Relaxed point defects in ZrTi3As4 (P3m1)

Each is one defect in a periodic cell, named by the atoms that it adds and removes. Nearby atoms may have rearranged, and its site needn't be the most stable one. Unless it was free, the lattice is the bulk crystal's, which may come from another functional.

One interstitial O atom (As12OTi9Zr3), relaxed in r2SCAN with the lattice free:
25
Lattice="0 0 12.3865 5.5696 3.2156 12.3865 -5.5697 3.2156 12.3865" pbc="T T T"
Ti -0.173 2.229 9.369
Zr 1.856 3.094 12.444
As -0.124 2.201 14.271
Ti 1.856 3.145 15.802
Ti -5.521 3.23 15.802
Ti -1.906 3.23 15.802
As -3.713 4.273 17.245
As 0 4.273 17.189
As 3.713 4.273 17.189
Ti -0.011 2.136 18.597
As -5.535 3.221 20.16
As -1.891 3.221 20.16
As 1.856 3.161 20.16
Ti 1.856 5.146 21.755
Ti -1.684 5.445 21.755
As -3.713 4.273 22.54
As 0 4.273 23.257
As 3.713 4.273 23.257
Zr -5.477 3.255 24.83
Zr -1.95 3.255 24.83
O -3.713 4.273 25.104
As 1.856 5.203 26.658
As -1.733 5.416 26.658
Ti 1.856 5.332 30.983
Ti -1.846 5.352 30.983
